Relaxed point defects in CaLa8Pd6 (R-3)

Each is one defect in a periodic cell, named by the atoms that it adds and removes. Nearby atoms may have rearranged, and its site needn't be the most stable one. Unless it was free, the lattice is the bulk crystal's, which may come from another functional.

One interstitial H atom (CaHLa8Pd6), relaxed in r2SCAN with the lattice free:
16
Lattice="4.5625 2.6341 -11.6149 -4.5625 2.6341 -11.6149 0 0 17.4223" pbc="T T T"
La -0.004 5.257 -18.004
Ca -0.004 5.257 -14.514
La -0.004 5.257 -11.024
Pd 0.927 2.505 -10.413
La -2.286 2.449 -9.981
La 0.986 3.195 -7.433
Pd -1.718 2.053 -7.001
H -0.004 5.257 -5.803
Pd 1.914 2.171 -4.605
La -1.294 3.368 -4.173
La 1.287 1.877 -1.626
Pd -1.922 3.075 -1.194
Pd 1.71 3.193 1.202
La -0.994 2.05 1.634
La 2.278 2.796 4.182
Pd -0.935 2.741 4.614
